Relaxed structures: I4/mcm Zr2Ni(211) on R-3m Bi2Se3(0001)

2 cells of Zr2Ni(211) on 6 of Bi2Se3(0001), with [01-1] along [1-210]; the film is strained by +4.5% and −0.8% in the plane and −2.4% along its normal. The learned potential PET-MAD placed the film on the substrate, for up to three pairs of terminations. DFT then relaxed up to 6 Å on each side of the interface, with the rest of the substrate held and the rest of the film rigid, and the same atoms of each slab alone.

The interface (36 Bi, 20 Ni, 54 Se and 40 Zr atoms), relaxed in r2SCAN+rVV10:
150
Lattice="-8.2951 0 0 2.0738 -10.7757 0 0 0 53.76" pbc="T T F"
Se -6.213 -10.769 6.751
Se -2.066 -10.769 6.751
Se -4.139 -7.177 6.751
Se 0.008 -7.177 6.751
Se -6.213 -3.585 6.751
Se -2.066 -3.585 6.751
Bi -4.141 -9.572 8.289
Bi 0.006 -9.572 8.289
Bi -6.215 -5.98 8.289
Bi -2.067 -5.98 8.289
Bi -4.141 -2.388 8.289
Bi 0.006 -2.388 8.289
Se -6.216 -8.378 10.226
Se -2.069 -8.378 10.226
Se -4.143 -4.786 10.226
Se 0.005 -4.786 10.226
Se -6.216 -1.194 10.226
Se -2.069 -1.194 10.226
Bi -4.148 -7.184 12.145
Bi 0 -7.184 12.145
Bi -6.221 -3.592 12.145
Bi -2.074 -3.592 12.145
Bi -4.148 0 12.145
Bi 0 0 12.145
Se -4.148 -9.578 13.704
Se 0 -9.578 13.704
Se -6.221 -5.986 13.704
Se -2.074 -5.986 13.704
Se -4.148 -2.395 13.704
Se 0 -2.395 13.704
Se -6.221 -8.381 16.45
Se -2.074 -8.381 16.45
Se -4.148 -4.789 16.45
Se 0 -4.789 16.45
Se -6.221 -1.197 16.45
Se -2.074 -1.197 16.45
Bi -4.148 -7.184 18.009
Bi 0 -7.184 18.009
Bi -6.221 -3.592 18.009
Bi -2.074 -3.592 18.009
Bi -4.148 0 18.009
Bi 0 0 18.009
Se -4.148 -9.578 19.945
Se 0 -9.578 19.945
Se -6.221 -5.986 19.945
Se -2.074 -5.986 19.945
Se -4.148 -2.395 19.945
Se 0 -2.395 19.945
Bi -6.221 -8.381 21.88
Bi -2.074 -8.381 21.88
Bi -4.148 -4.789 21.88
Bi 0 -4.789 21.88
Bi -6.221 -1.197 21.88
Bi -2.074 -1.197 21.88
Se -4.148 -7.184 23.439
Se 0 -7.184 23.439
Se -6.221 -3.592 23.439
Se -2.074 -3.592 23.439
Se -4.148 0 23.439
Se 0 0 23.439
Se -4.148 -9.578 26.185
Se 0 -9.578 26.185
Se -6.221 -5.986 26.185
Se -2.074 -5.986 26.185
Se -4.148 -2.395 26.185
Se 0 -2.395 26.185
Bi -6.221 -8.381 27.744
Bi -2.074 -8.381 27.744
Bi -4.148 -4.789 27.744
Bi 0 -4.789 27.744
Bi -6.221 -1.197 27.744
Bi -2.074 -1.197 27.744
Se -2.055 -3.556 29.482
Se -0.059 -7.2 29.633
Se -6.218 -3.593 29.603
Se -6.145 -10.774 29.748
Se -4.178 -7.195 29.736
Se -2.058 -10.742 29.887
Bi -4.175 -9.431 31.212
Bi -1.591 -5.605 31.331
Bi -0.043 -9.997 31.7
Bi -6.95 -4.832 31.906
Bi -2.476 -2.185 32.665
Bi -7.729 -2.11 32.975
Se -1.648 -8.026 33.112
Se -5.926 -8.068 33.719
Se -3.86 -5.176 33.761
Se -4.993 -0.307 33.939
Se -0.218 -5.087 34.965
Se 0.705 -10.537 35.077
Zr -3.474 -8.492 35.145
Zr -4.457 -2.903 35.079
Zr -0.179 -7.903 35.449
Zr -5.898 -5.957 35.359
Zr -1.287 -2.479 35.601
Zr -7.058 -0.627 35.59
Ni -6.958 -3.332 35.941
Ni -5.953 -8.831 36.056
Zr -2.749 -5.472 36.148
Zr -3.808 -0.053 36.329
Ni -4.354 -7.161 37.286
Ni -5.421 -1.813 37.391
Zr -0.126 -5.142 37.698
Zr 0.925 -10.5 37.798
Zr -1.773 -8.104 37.978
Zr -5.3 -4.516 37.965
Zr -2.83 -2.777 38.024
Zr -4.254 -9.888 38.076
Zr -6.806 -7.524 38.36
Zr 0.418 -2.187 38.424
Ni -2.723 -5.516 38.683
Ni -3.764 -0.141 38.788
Ni -0.089 -9.217 39.931
Ni -1.119 -3.866 39.929
Zr -4.281 -7.191 40.086
Zr -5.33 -1.823 40.121
Zr -5.831 -10.226 40.509
Zr -1.003 -6.632 40.523
Zr -6.868 -4.838 40.509
Zr -2.04 -1.244 40.523
Zr -2.573 -9.644 40.915
Zr -3.61 -4.256 40.915
Ni -6.765 -7.599 41.133
Ni -7.802 -2.212 41.133
Ni -5.164 -5.956 42.345
Ni -6.201 -0.568 42.345
Zr -0.036 -9.308 42.623
Zr -1.073 -3.92 42.623
Zr -5.086 -8.715 42.997
Zr -2.619 -6.968 43.013
Zr -6.123 -3.327 42.997
Zr -3.656 -1.58 43.013
Zr 0.583 -6.34 43.398
Zr -0.454 -0.952 43.398
Ni -2.517 -9.731 43.689
Ni -3.553 -4.343 43.689
Ni -0.915 -8.116 44.971
Zr -5.146 -6.026 44.974
Ni -1.952 -2.728 44.971
Zr -6.183 -0.638 44.974
Zr -1.85 -5.441 45.425
Zr -2.887 -0.053 45.425
Zr 1.692 -9.01 45.483
Zr 0.655 -3.622 45.483
Zr -3.409 -8.501 45.766
Zr -4.446 -3.113 45.766
Ni 0.608 -6.419 45.975
Ni -0.429 -1.031 45.975
Ni -5.022 -10.3 47
Ni -6.059 -4.912 47

The strained slab of I4/mcm Zr2Ni(211) alone (20 Ni and 40 Zr atoms), relaxed in r2SCAN+rVV10:
60
Lattice="-8.2951 0 0 2.0738 -10.7757 0 0 0 25.6" pbc="T T F"
Zr -3.54 -8.484 7.007
Zr -4.578 -3.095 7.007
Zr -6.025 -5.997 7.327
Zr -7.063 -0.61 7.327
Zr -0.043 -8.008 7.362
Zr -1.08 -2.62 7.362
Ni -5.875 -8.688 7.775
Zr -2.856 -5.429 7.781
Ni -6.912 -3.301 7.775
Zr -3.893 -0.041 7.781
Ni -4.339 -7.102 9.032
Ni -5.376 -1.714 9.033
Zr 0.821 -10.522 9.27
Zr -0.215 -5.135 9.27
Zr -1.754 -8.162 9.627
Zr -2.791 -2.774 9.627
Zr -4.251 -9.856 9.73
Zr -5.287 -4.468 9.73
Zr -6.827 -7.555 10.078
Zr -7.864 -2.167 10.078
Ni -2.714 -5.537 10.335
Ni -3.751 -0.15 10.335
Ni -0.071 -9.263 11.571
Ni -1.107 -3.875 11.571
Zr -4.25 -7.213 11.758
Zr -5.287 -1.825 11.758
Zr -5.833 -10.237 12.138
Zr -6.87 -4.849 12.138
Zr -1.005 -6.643 12.152
Zr -2.042 -1.255 12.152
Zr -2.575 -9.654 12.544
Zr -3.612 -4.266 12.544
Ni -6.768 -7.61 12.762
Ni -7.804 -2.222 12.762
Ni -5.166 -5.966 13.974
Ni -6.203 -0.579 13.974
Zr -0.038 -9.319 14.252
Zr -1.075 -3.931 14.252
Zr -5.088 -8.726 14.626
Zr -2.621 -6.978 14.642
Zr -6.125 -3.338 14.626
Zr -3.658 -1.591 14.642
Zr 0.581 -6.351 15.027
Zr -0.456 -0.963 15.027
Ni -2.519 -9.742 15.318
Ni -3.556 -4.354 15.318
Ni -0.917 -8.126 16.6
Zr -5.148 -6.036 16.603
Ni -1.954 -2.738 16.6
Zr -6.185 -0.648 16.603
Zr 1.69 -9.02 17.112
Zr -1.853 -5.452 17.055
Zr 0.653 -3.632 17.112
Zr -2.889 -0.064 17.055
Zr -3.411 -8.512 17.395
Zr -4.448 -3.124 17.395
Ni 0.606 -6.43 17.604
Ni -0.431 -1.042 17.604
Ni -5.024 -10.31 18.629
Ni -6.061 -4.922 18.629

The interface (36 Bi, 20 Ni, 54 Se and 40 Zr atoms), relaxed in r2SCAN+rVV10:
150
Lattice="-8.2951 0 0 2.0738 -10.7757 0 0 0 53.76" pbc="T T F"
Se -6.213 -10.769 7.152
Se -2.066 -10.769 7.152
Se -4.139 -7.177 7.152
Se 0.008 -7.177 7.152
Se -6.213 -3.585 7.152
Se -2.066 -3.585 7.152
Bi -4.141 -9.572 8.691
Bi 0.006 -9.572 8.691
Bi -6.215 -5.98 8.691
Bi -2.067 -5.98 8.691
Bi -4.141 -2.388 8.691
Bi 0.006 -2.388 8.691
Se -6.216 -8.378 10.627
Se -2.069 -8.378 10.627
Se -4.143 -4.786 10.627
Se 0.005 -4.786 10.627
Se -6.216 -1.194 10.627
Se -2.069 -1.194 10.627
Bi -4.148 -7.184 12.547
Bi 0 -7.184 12.547
Bi -6.221 -3.592 12.547
Bi -2.074 -3.592 12.547
Bi -4.148 0 12.547
Bi 0 0 12.547
Se -4.148 -9.578 14.105
Se 0 -9.578 14.105
Se -6.221 -5.986 14.105
Se -2.074 -5.986 14.105
Se -4.148 -2.395 14.105
Se 0 -2.395 14.105
Se -6.221 -8.381 16.852
Se -2.074 -8.381 16.852
Se -4.148 -4.789 16.852
Se 0 -4.789 16.852
Se -6.221 -1.197 16.852
Se -2.074 -1.197 16.852
Bi -4.148 -7.184 18.411
Bi 0 -7.184 18.411
Bi -6.221 -3.592 18.411
Bi -2.074 -3.592 18.411
Bi -4.148 0 18.411
Bi 0 0 18.411
Se -4.148 -9.578 20.346
Se 0 -9.578 20.346
Se -6.221 -5.986 20.346
Se -2.074 -5.986 20.346
Se -4.148 -2.395 20.346
Se 0 -2.395 20.346
Bi -6.221 -8.381 22.282
Bi -2.074 -8.381 22.282
Bi -4.148 -4.789 22.282
Bi 0 -4.789 22.282
Bi -6.221 -1.197 22.282
Bi -2.074 -1.197 22.282
Se -4.148 -7.184 23.84
Se 0 -7.184 23.84
Se -6.221 -3.592 23.84
Se -2.074 -3.592 23.84
Se -4.148 0 23.84
Se 0 0 23.84
Se -4.148 -9.578 26.587
Se 0 -9.578 26.587
Se -6.221 -5.986 26.587
Se -2.074 -5.986 26.587
Se -4.148 -2.395 26.587
Se 0 -2.395 26.587
Bi -6.221 -8.381 28.146
Bi -2.074 -8.381 28.146
Bi -4.148 -4.789 28.146
Bi 0 -4.789 28.146
Bi -6.221 -1.197 28.146
Bi -2.074 -1.197 28.146
Se -6.187 -3.51 29.931
Se -2.085 -3.672 30.029
Se 0.024 -7.265 30.114
Se -4.136 -7.234 30.095
Se -4.212 -0.008 30.078
Se -6.179 -10.737 30.301
Bi -4.032 -9.53 31.544
Bi -1.502 -5.646 31.796
Bi -6.678 -5.46 31.754
Bi -1.788 -1.228 32.307
Bi -0.642 -9.382 33.522
Bi -7.463 -2.391 33.72
Se -4.809 -4.512 34.031
Se 0.911 -6.954 34.225
Se -5.826 -9.944 34.438
Se -1.427 -3.908 34.42
Se -4.448 -1.013 34.522
Se -3.046 -7.353 34.553
Zr -1.728 -1.038 35.488
Ni -5.739 -3.013 35.623
Ni -4.752 -8.408 35.77
Zr -0.938 -6.369 36
Zr -2.209 -9.455 36.126
Zr -5.881 -5.804 36.116
Zr -3.335 -3.991 36.247
Zr -6.735 -0.653 36.3
Zr 0.944 -8.836 36.513
Zr 0.01 -3.439 36.74
Ni -4.134 -1.447 36.839
Ni -3.365 -6.742 36.9
Ni -0.487 -10.577 37.949
Ni -1.674 -5.125 38.119
Zr -4.744 -8.596 38.327
Zr -5.752 -3.142 38.336
Zr -1.493 -8.01 38.709
Zr 0.934 -6.145 38.678
Zr -2.543 -2.513 38.71
Zr -0.133 -0.756 38.674
Zr -4.106 -5.596 39.1
Zr -5.068 -0.204 39.07
Ni 1.05 -8.906 39.239
Ni 0.017 -3.534 39.346
Ni -5.649 -7.285 40.543
Ni -6.675 -1.874 40.562
Zr -0.477 -10.629 40.768
Zr -1.514 -5.241 40.768
Zr -5.523 -10.049 41.176
Zr -3.092 -8.255 41.162
Zr -6.56 -4.661 41.176
Zr -4.129 -2.867 41.162
Zr 0.165 -7.672 41.568
Zr -0.872 -2.284 41.568
Ni -4.027 -5.628 41.786
Ni -5.064 -0.24 41.786
Ni -1.4 -9.364 43.019
Ni -2.437 -3.977 43.019
Zr -5.578 -7.334 43.256
Zr -6.615 -1.946 43.256
Zr 1.138 -10.374 43.637
Zr 0.102 -4.987 43.637
Zr -2.357 -6.741 43.694
Zr -3.394 -1.353 43.694
Zr -3.905 -9.765 44.081
Zr -4.942 -4.377 44.081
Ni 0.209 -7.756 44.315
Ni -0.828 -2.368 44.315
Zr -1.35 -9.473 45.642
Ni -6.489 -6.197 45.595
Zr -2.387 -4.085 45.642
Ni -7.526 -0.809 45.595
Zr -6.388 -8.899 46.055
Zr -3.957 -7.042 46.09
Zr -7.425 -3.511 46.055
Zr -4.994 -1.654 46.09
Zr -0.602 -6.443 46.361
Zr -1.639 -1.055 46.361
Ni -3.91 -9.831 46.59
Ni -4.947 -4.443 46.59

The strained slab of I4/mcm Zr2Ni(211) alone (20 Ni and 40 Zr atoms), relaxed in r2SCAN+rVV10:
60
Lattice="-8.2951 0 0 2.0738 -10.7757 0 0 0 24" pbc="T T F"
Ni -4.735 -8.491 6.634
Ni -5.772 -3.103 6.634
Zr -0.805 -6.566 6.862
Zr -1.842 -1.179 6.862
Zr -2.272 -9.475 7.134
Zr -3.309 -4.087 7.134
Zr -5.746 -5.918 7.156
Zr -6.783 -0.531 7.156
Zr 0.958 -8.901 7.596
Ni -3.205 -6.749 7.575
Zr -0.079 -3.513 7.596
Ni -4.242 -1.361 7.575
Ni -0.586 -10.583 8.871
Ni -1.623 -5.196 8.871
Zr -4.745 -8.54 9.114
Zr -5.782 -3.152 9.114
Zr 0.94 -6.212 9.501
Zr -0.097 -0.825 9.501
Zr -1.53 -7.959 9.565
Zr -2.567 -2.571 9.565
Zr -4.118 -5.585 9.927
Zr -5.155 -0.197 9.927
Ni 1.044 -8.975 10.173
Ni 0.007 -3.587 10.173
Ni -5.653 -7.302 11.411
Ni -6.689 -1.914 11.411
Zr -0.5 -10.659 11.597
Zr -1.537 -5.272 11.597
Zr -5.546 -10.079 12.006
Zr -3.115 -8.285 11.991
Zr -6.583 -4.691 12.006
Zr -4.152 -2.897 11.991
Zr 0.142 -7.703 12.397
Zr -0.894 -2.315 12.397
Ni -4.05 -5.659 12.615
Ni -5.087 -0.271 12.615
Ni -1.423 -9.395 13.849
Ni -2.46 -4.007 13.849
Zr -5.601 -7.364 14.085
Zr -6.638 -1.976 14.085
Zr 1.116 -10.405 14.466
Zr -2.38 -6.771 14.523
Zr 0.079 -5.017 14.466
Zr -3.416 -1.384 14.523
Zr -3.928 -9.795 14.91
Zr -4.964 -4.407 14.91
Ni 0.186 -7.787 15.144
Ni -0.85 -2.399 15.144
Ni -6.512 -6.227 16.424
Ni -7.549 -0.84 16.424
Zr -1.373 -9.504 16.471
Zr -2.41 -4.116 16.471
Zr -6.411 -8.93 16.884
Zr -3.98 -7.072 16.919
Zr -7.448 -3.542 16.884
Zr -5.017 -1.684 16.919
Zr -0.625 -6.474 17.19
Zr -1.662 -1.086 17.19
Ni -3.933 -9.862 17.419
Ni -4.97 -4.474 17.419

The interface (36 Bi, 20 Ni, 54 Se and 40 Zr atoms), relaxed in r2SCAN+rVV10:
150
Lattice="-8.2951 0 0 2.0738 -10.7757 0 0 0 53.76" pbc="T T F"
Se -6.213 -10.769 7.218
Se -2.066 -10.769 7.218
Se -4.139 -7.177 7.218
Se 0.008 -7.177 7.218
Se -6.213 -3.585 7.218
Se -2.066 -3.585 7.218
Bi -4.141 -9.572 8.756
Bi 0.006 -9.572 8.756
Bi -6.215 -5.98 8.756
Bi -2.067 -5.98 8.756
Bi -4.141 -2.388 8.756
Bi 0.006 -2.388 8.756
Se -6.216 -8.378 10.693
Se -2.069 -8.378 10.693
Se -4.143 -4.786 10.693
Se 0.005 -4.786 10.693
Se -6.216 -1.194 10.693
Se -2.069 -1.194 10.693
Bi -4.148 -7.184 12.612
Bi 0 -7.184 12.612
Bi -6.221 -3.592 12.612
Bi -2.074 -3.592 12.612
Bi -4.148 0 12.612
Bi 0 0 12.612
Se -4.148 -9.578 14.17
Se 0 -9.578 14.17
Se -6.221 -5.986 14.17
Se -2.074 -5.986 14.17
Se -4.148 -2.395 14.17
Se 0 -2.395 14.17
Se -6.221 -8.381 16.917
Se -2.074 -8.381 16.917
Se -4.148 -4.789 16.917
Se 0 -4.789 16.917
Se -6.221 -1.197 16.917
Se -2.074 -1.197 16.917
Bi -4.148 -7.184 18.476
Bi 0 -7.184 18.476
Bi -6.221 -3.592 18.476
Bi -2.074 -3.592 18.476
Bi -4.148 0 18.476
Bi 0 0 18.476
Se -4.148 -9.578 20.411
Se 0 -9.578 20.411
Se -6.221 -5.986 20.411
Se -2.074 -5.986 20.411
Se -4.148 -2.395 20.411
Se 0 -2.395 20.411
Bi -6.221 -8.381 22.347
Bi -2.074 -8.381 22.347
Bi -4.148 -4.789 22.347
Bi 0 -4.789 22.347
Bi -6.221 -1.197 22.347
Bi -2.074 -1.197 22.347
Se -4.148 -7.184 23.906
Se 0 -7.184 23.906
Se -6.221 -3.592 23.906
Se -2.074 -3.592 23.906
Se -4.148 0 23.906
Se 0 0 23.906
Se -4.148 -9.578 26.652
Se 0 -9.578 26.652
Se -6.221 -5.986 26.652
Se -2.074 -5.986 26.652
Se -4.148 -2.395 26.652
Se 0 -2.395 26.652
Bi -6.221 -8.381 28.211
Bi -2.074 -8.381 28.211
Bi -4.148 -4.789 28.211
Bi 0 -4.789 28.211
Bi -6.221 -1.197 28.211
Bi -2.074 -1.197 28.211
Se 1.984 -10.713 30.139
Se -4.049 -7.213 30.091
Se 0.135 -7.161 30.122
Se -4.087 -0.01 30.102
Se -6.247 -3.592 30.234
Se -2.201 -3.615 30.152
Bi -0.579 -9.286 31.882
Bi -2.08 -6.585 31.893
Bi 0.147 -2.102 31.942
Bi -4.199 -3.352 32.105
Bi -4.41 -10.372 32.459
Bi -4.785 -6.222 33.498
Se -1.953 -0.9 34.116
Se -7.507 -3.875 34.432
Se 1.566 -8.468 34.498
Ni -7.941 -0.829 34.456
Ni 1.14 -6.166 34.632
Se -5.592 -1.317 34.637
Se -2.039 -8.885 34.722
Se -2.628 -4.248 34.838
Ni -0.348 -7.63 35.837
Ni -1.245 -2.441 35.793
Zr -4.34 -9.713 35.886
Zr -5.274 -4.263 35.927
Zr -2.867 -6.702 36.182
Zr 0.786 -10.27 36.397
Zr -3.638 -1.367 36.387
Zr -0.363 -4.953 36.572
Zr -6.048 -7.23 36.873
Zr -7.133 -1.887 36.875
Ni -1.813 -9.374 37.014
Ni -2.868 -3.888 37.127
Ni -4.451 -5.558 38.186
Ni -5.521 -0.175 38.197
Zr -0.332 -7.586 38.511
Zr -1.337 -2.196 38.529
Zr -3.525 -8.173 38.819
Zr -5.969 -9.97 38.865
Zr -6.956 -4.587 38.89
Zr -4.6 -2.761 38.913
Zr -0.972 -10.542 39.254
Zr -2.037 -5.154 39.306
Ni -6.072 -7.214 39.506
Ni -7.128 -1.802 39.519
Ni 0.586 -8.839 40.73
Ni -0.451 -3.452 40.73
Zr -4.557 -5.496 40.947
Zr -5.594 -0.108 40.947
Zr -1.943 -7.87 41.341
Zr -2.979 -2.482 41.341
Zr 0.488 -6.076 41.356
Zr -0.549 -0.688 41.356
Zr -5.206 -8.456 41.784
Zr -6.243 -3.068 41.784
Ni -1.001 -10.496 41.965
Ni -2.038 -5.109 41.965
Ni -3.622 -6.747 43.187
Ni -4.659 -1.36 43.187
Zr 0.522 -8.753 43.424
Zr -0.515 -3.365 43.424
Zr -6.165 -5.745 43.799
Zr -7.202 -0.358 43.799
Zr -2.634 -9.373 43.905
Zr -3.67 -3.985 43.905
Zr -1.139 -6.36 44.27
Zr -2.176 -0.972 44.27
Ni -5.209 -8.313 44.491
Ni -6.246 -2.925 44.491
Ni 1.529 -9.879 45.678
Ni 0.492 -4.491 45.678
Zr -3.741 -6.624 45.767
Zr -4.778 -1.237 45.767
Zr -0.881 -9.228 46.191
Zr 1.303 -7.105 46.232
Zr -1.917 -3.84 46.191
Zr 0.267 -1.717 46.232
Zr -4.4 -9.657 46.53
Zr -5.437 -4.269 46.53

The strained slab of I4/mcm Zr2Ni(211) alone (20 Ni and 40 Zr atoms), relaxed in r2SCAN+rVV10:
60
Lattice="-8.2951 0 0 2.0738 -10.7757 0 0 0 25.6" pbc="T T F"
Ni -6.918 -6.174 7.052
Ni -7.953 -0.78 7.054
Ni -0.265 -7.655 8.037
Ni -1.298 -2.267 8.036
Zr -4.275 -9.737 8.257
Zr -5.315 -4.353 8.255
Zr 0.801 -10.233 8.544
Zr -0.236 -4.847 8.543
Zr -2.748 -6.68 8.559
Zr -3.78 -1.297 8.558
Ni -1.801 -9.373 9.012
Ni -2.838 -3.985 9.01
Zr -5.988 -7.293 9.053
Zr -7.021 -1.905 9.052
Ni -4.427 -5.592 10.304
Ni -5.463 -0.206 10.305
Zr -0.298 -7.59 10.578
Zr -1.333 -2.203 10.578
Zr -5.959 -9.968 11.023
Zr -3.467 -8.222 11.003
Zr -6.996 -4.58 11.022
Zr -4.503 -2.835 11.003
Zr -0.911 -10.56 11.366
Zr -1.947 -5.172 11.368
Ni -6.039 -7.213 11.662
Ni -7.075 -1.825 11.662
Ni 0.654 -8.868 12.836
Ni -0.382 -3.481 12.836
Zr -4.489 -5.524 13.053
Zr -5.526 -0.137 13.053
Zr -1.874 -7.899 13.447
Zr -2.911 -2.511 13.447
Zr 0.556 -6.105 13.462
Zr -0.481 -0.717 13.462
Zr -5.137 -8.485 13.89
Zr -6.174 -3.097 13.89
Ni -0.933 -10.525 14.072
Ni -1.97 -5.137 14.072
Ni -3.554 -6.776 15.293
Ni -4.59 -1.388 15.293
Zr 0.59 -8.782 15.531
Zr -0.447 -3.394 15.531
Zr -6.096 -5.774 15.905
Zr -7.133 -0.386 15.905
Zr -2.565 -9.402 16.011
Zr -3.602 -4.014 16.011
Zr -1.071 -6.389 16.376
Zr -2.108 -1.001 16.376
Ni -5.141 -8.342 16.597
Ni -6.178 -2.954 16.597
Ni 1.597 -9.907 17.784
Ni 0.56 -4.519 17.784
Zr -3.673 -6.653 17.873
Zr -4.71 -1.265 17.873
Zr -0.812 -9.257 18.298
Zr 1.372 -7.134 18.338
Zr -1.849 -3.869 18.298
Zr 0.335 -1.746 18.338
Zr -4.331 -9.686 18.636
Zr -5.368 -4.298 18.636
